Relaxed structures from a DFT study of an O vacancy holding one H in amorphous In-Zn oxide (In:Zn = 5:1)

They can include metastable forms and reference structures, such as a clean host or a free molecule. Learned potentials proposed many of the starting structures, and made any amorphous part.

A periodic cell (HIn60O101Zn12, charge +1), relaxed in r2SCAN:
174
Lattice="13.2354 0 0 0 13.2354 0 0 0 13.2354" pbc="T T T"
O 10.91 2.992 0.13
O 3.475 4.229 0.191
Zn 0.062 6.304 0.299
In 6.708 6.12 0.382
O 0.816 11.569 0.546
In 7.367 13.091 0.455
O 8.295 1.734 0.579
In 12.897 2.997 0.781
O 4.735 6.909 0.818
O 9.04 8.537 0.835
O 11.281 10.462 0.914
O 6.649 4.026 1.097
O 11.234 6.207 1.145
O 5.384 12.532 1.066
O 0.205 0.976 1.232
O 1.652 6.299 1.313
In 11.135 8.412 1.273
O 2.244 9.31 1.407
O 3.504 1.851 1.49
Zn 4.901 3.286 1.539
In 4.338 8.917 1.461
In 12.131 12.369 1.452
O 6.427 9.37 1.759
Zn 2.509 4.661 1.87
In 7.884 2.794 2.341
O 7.851 12.153 2.309
O 10.66 0.202 2.407
O 1.049 3.526 2.375
O 6.934 6.556 2.536
In 1.793 11.122 2.456
In 8.101 8.333 2.639
O 11.586 3.517 2.722
In 4.522 0.465 2.78
In 1.693 1.505 2.788
In 1.422 7.648 2.831
In 10.476 5.351 2.866
O 4.178 4.445 2.973
O 12.482 8.141 3.031
O 2.637 12.861 2.988
O 6.015 1.973 3.113
In 6.302 11.05 3.115
In 4.967 6.288 3.228
O 4.277 10.396 3.166
O 3.551 7.754 3.345
O 13.127 11.823 3.275
O 8.744 4.362 3.395
O 9.52 7.151 3.681
In 9.457 12.325 3.685
O 8.752 1.543 3.83
In 10.88 1.814 3.754
O 10.357 10.364 3.795
O 1.415 9.488 4.023
O 13.132 1.655 4.075
In 12.446 10.015 4.127
In 13.126 3.874 4.201
O 0.886 6.015 4.315
O 7.406 9.499 4.277
O 3.186 1.934 4.374
In 7.948 5.926 4.548
O 5.645 12.653 4.484
Zn 4.343 3.426 4.709
O 11.393 5.236 4.808
In 3.359 9.363 4.762
In 6.954 1.164 4.858
O 5.992 6.523 5.117
In 12.359 7.013 5.062
In 12.867 13.083 5.136
O 10.797 0.107 5.181
H 8.463 11.732 5.181
In 9.467 9.395 5.392
O 3.636 4.987 5.644
O 11.559 8.768 5.746
In 6.403 8.489 5.929
O 13.082 11.081 5.898
O 11.116 2.809 6.032
Zn 2.249 1.958 6.051
O 5.949 2.688 6.088
O 8.401 7.773 6.125
Zn 5.153 11.648 6.141
O 0.836 3.542 6.153
O 1.267 0.343 6.313
Zn 10.17 4.452 6.271
In 1.716 5.49 6.262
O 8.215 4.917 6.371
O 4.227 8.237 6.352
O 3.35 10.77 6.408
O 7.937 0.6 6.555
In 10.044 1.149 6.911
O 0.077 6.621 6.924
O 6.54 10.328 6.883
In 4.715 6.131 6.976
In 1.613 11.756 7.096
O 9.83 10.404 7.281
In 12 10.012 7.424
In 8.04 11.884 7.431
In 5.232 1.413 7.606
O 3.309 2.1 7.713
In 12.765 2.779 7.707
O 5.562 12.661 7.738
O 12.029 0.863 7.827
In 7.187 3.657 7.77
O 10.315 5.681 7.857
In 8.442 6.671 7.866
Zn 3.678 9.316 7.897
O 6.242 7.283 8.015
O 2.764 5.839 8.098
O 9.156 2.849 8.195
O 5.256 4.584 8.441
O 0.06 11.241 8.473
O 9.457 13.095 8.522
In 12.1 6.385 8.581
O 11.492 8.533 8.891
Zn 6.691 9.232 8.856
O 2.739 12.288 8.938
In 3.245 3.856 9.041
O 6.581 1.959 9.16
O 1.18 2.781 9.16
O 12.116 4.179 9.236
O 2.307 9.043 9.222
Zn 4.676 11.805 9.242
O 7.876 5.179 9.284
O 7.793 10.842 9.349
O 8.379 8.101 9.445
In 9.689 9.776 9.411
O 4.93 9.865 9.363
In 9.924 4.278 9.631
In 11.685 13.054 9.622
In 2.151 0.958 9.706
In 8.679 1.408 9.745
In 2.132 6.993 9.839
In 6.035 5.968 9.969
In 1.354 10.956 10.075
O 0.091 6.725 10.206
O 10.74 11.336 10.311
O 3.714 2.219 10.391
O 10.746 1.47 10.481
O 4.335 7.025 10.489
O 0.485 13.075 10.53
Zn 5.516 1.29 10.72
O 2.371 4.974 10.725
In 0.459 3.968 10.838
Zn 7.442 11.972 10.83
O 10.527 5.983 10.858
O 5.478 12.521 10.892
In 12.152 8.291 10.998
In 3.99 9.054 11.092
O 8.831 3.154 11.166
O 13.199 10.036 11.276
In 8.898 7.232 11.435
O 8.102 0.413 11.539
O 10.175 8.943 11.49
O 2.732 10.702 11.673
O 5.867 5.056 11.841
O 2.404 7.823 11.973
O 2.861 0.268 12.134
O 6.972 7.74 12.059
O 1.049 2.412 12.256
In 10.438 11.018 12.345
In 7.136 3.344 12.363
In 3.618 6.013 12.392
In 10.021 1.379 12.456
O 5.561 1.967 12.511
In 0.796 0.181 12.59
In 3.325 2.309 12.577
O 12.801 4.722 12.593
O 8.181 11.256 12.591
In 4.237 11.99 12.564
In 10.595 4.932 12.745
O 8.611 5.59 12.846
O 5.028 9.915 12.774
O 11.316 12.943 12.764
In 1.185 9.533 12.866
O 12.74 8.086 13.086
In 7.213 9.515 13.08

A periodic cell (HIn60O101Zn12, charge +1), relaxed in HSE06:
174
Lattice="13.2354 0 0 0 13.2354 0 0 0 13.2354" pbc="T T T"
O 10.898 3.01 0.145
O 3.431 4.256 0.139
Zn 0.035 6.308 0.301
In 6.728 6.148 0.375
O 0.805 11.566 0.526
In 7.423 13.048 0.497
O 8.266 1.714 0.617
In 12.89 2.981 0.748
O 4.751 6.933 0.804
O 9.066 8.568 0.889
O 11.29 10.456 0.884
O 5.42 12.573 1.041
O 6.643 4.04 1.081
O 0.196 0.968 1.192
O 11.224 6.203 1.169
O 1.603 6.336 1.339
In 11.153 8.42 1.276
O 2.267 9.343 1.399
In 12.128 12.352 1.413
O 3.506 1.896 1.488
Zn 4.867 3.349 1.461
In 4.35 8.938 1.455
Zn 2.453 4.685 1.816
O 6.436 9.369 1.775
O 1.014 3.52 2.349
O 7.871 12.104 2.328
O 10.666 0.137 2.421
In 7.83 2.794 2.354
In 1.784 11.135 2.433
O 6.933 6.565 2.517
In 4.548 0.483 2.731
In 1.688 1.503 2.749
In 8.11 8.319 2.663
O 11.552 3.495 2.753
O 4.146 4.521 2.896
In 10.457 5.333 2.877
In 1.423 7.66 2.858
O 2.664 12.872 2.9
O 12.492 8.148 3.038
O 5.993 1.987 3.174
In 4.981 6.33 3.197
O 4.315 10.389 3.176
In 6.329 11.029 3.16
O 13.13 11.804 3.243
O 3.553 7.766 3.335
O 8.708 4.368 3.364
In 10.858 1.771 3.703
O 9.49 7.11 3.706
In 9.478 12.275 3.703
O 8.742 1.557 3.813
O 10.378 10.323 3.803
O 13.128 1.64 4.041
O 1.439 9.506 4.016
In 12.456 10.005 4.127
In 13.104 3.846 4.195
O 0.878 6.025 4.335
O 7.401 9.469 4.29
O 3.116 1.938 4.359
In 7.934 5.898 4.548
O 5.666 12.655 4.476
Zn 4.166 3.486 4.562
In 3.381 9.37 4.747
O 11.393 5.225 4.803
In 6.978 1.149 4.886
O 5.996 6.519 5.098
In 12.353 6.995 5.074
H 8.501 11.638 5.143
In 12.873 13.068 5.082
O 10.82 0.146 5.179
In 9.477 9.406 5.416
O 3.612 4.986 5.638
O 11.571 8.751 5.752
In 6.421 8.48 5.949
O 13.043 11.093 5.872
Zn 2.2 1.946 6.05
O 0.809 3.538 6.142
O 6.073 2.624 6.192
O 11.139 2.822 6.153
O 8.413 7.806 6.163
Zn 5.187 11.661 6.15
O 1.247 0.307 6.289
Zn 10.184 4.467 6.298
In 1.689 5.475 6.269
O 4.254 8.24 6.328
O 8.229 4.931 6.375
O 3.371 10.762 6.397
O 8.052 0.481 6.487
O 0.044 6.579 6.938
O 6.578 10.331 6.894
In 10.079 1.128 6.952
In 4.709 6.119 6.951
In 1.631 11.73 7.053
O 9.86 10.417 7.297
In 12.018 9.991 7.413
In 8.082 11.87 7.477
In 5.205 1.434 7.649
O 3.288 2.112 7.695
In 12.724 2.795 7.724
O 5.553 12.691 7.739
In 7.201 3.65 7.771
O 12.03 0.863 7.923
O 10.307 5.685 7.897
In 8.44 6.667 7.869
Zn 3.716 9.303 7.893
O 6.234 7.259 7.996
O 2.761 5.841 8.078
O 9.139 2.842 8.233
O 5.232 4.573 8.427
O 0.203 11.068 8.412
In 12.09 6.383 8.607
O 9.446 13.125 8.588
O 11.488 8.538 8.896
Zn 6.718 9.246 8.86
O 2.733 12.31 8.919
In 3.223 3.855 9.027
O 1.154 2.794 9.137
O 6.561 1.959 9.192
Zn 4.672 11.817 9.236
O 12.109 4.187 9.269
O 7.854 5.177 9.27
O 2.385 9.011 9.254
O 8.384 8.103 9.438
In 9.713 9.771 9.418
O 4.959 9.877 9.365
O 7.833 10.845 9.374
In 2.098 0.968 9.622
In 9.908 4.273 9.647
In 11.623 13.113 9.718
In 8.643 1.431 9.785
In 2.138 6.985 9.839
In 6.013 5.943 9.929
In 1.398 10.952 10.068
O 0.093 6.767 10.198
O 10.79 11.318 10.322
O 3.651 2.185 10.364
O 10.705 1.525 10.54
O 4.351 7.024 10.485
O 0.486 13.07 10.53
Zn 5.477 1.286 10.735
O 2.357 4.973 10.689
In 0.457 3.967 10.837
Zn 7.428 11.979 10.847
O 10.502 5.953 10.87
O 5.473 12.523 10.893
In 12.171 8.333 10.992
In 3.999 9.058 11.075
O 8.783 3.176 11.187
O 0.03 10.023 11.266
In 8.904 7.235 11.421
O 10.183 8.938 11.482
O 8.091 0.414 11.569
O 2.761 10.708 11.665
O 5.876 5.105 11.834
O 2.439 7.818 11.975
O 7.014 7.768 12.088
O 2.899 0.26 12.225
O 1.044 2.407 12.237
In 10.405 11.016 12.349
In 7.097 3.375 12.353
In 3.669 6.034 12.369
In 9.975 1.405 12.496
O 5.502 2.063 12.477
In 0.855 0.162 12.584
In 3.296 2.318 12.554
O 12.796 4.713 12.591
O 8.18 11.243 12.6
In 4.267 11.981 12.569
In 10.589 4.945 12.763
O 5.039 9.915 12.775
O 11.213 12.942 12.78
O 8.625 5.631 12.859
In 1.216 9.515 12.859
O 12.736 8.097 13.076
In 7.228 9.515 13.119
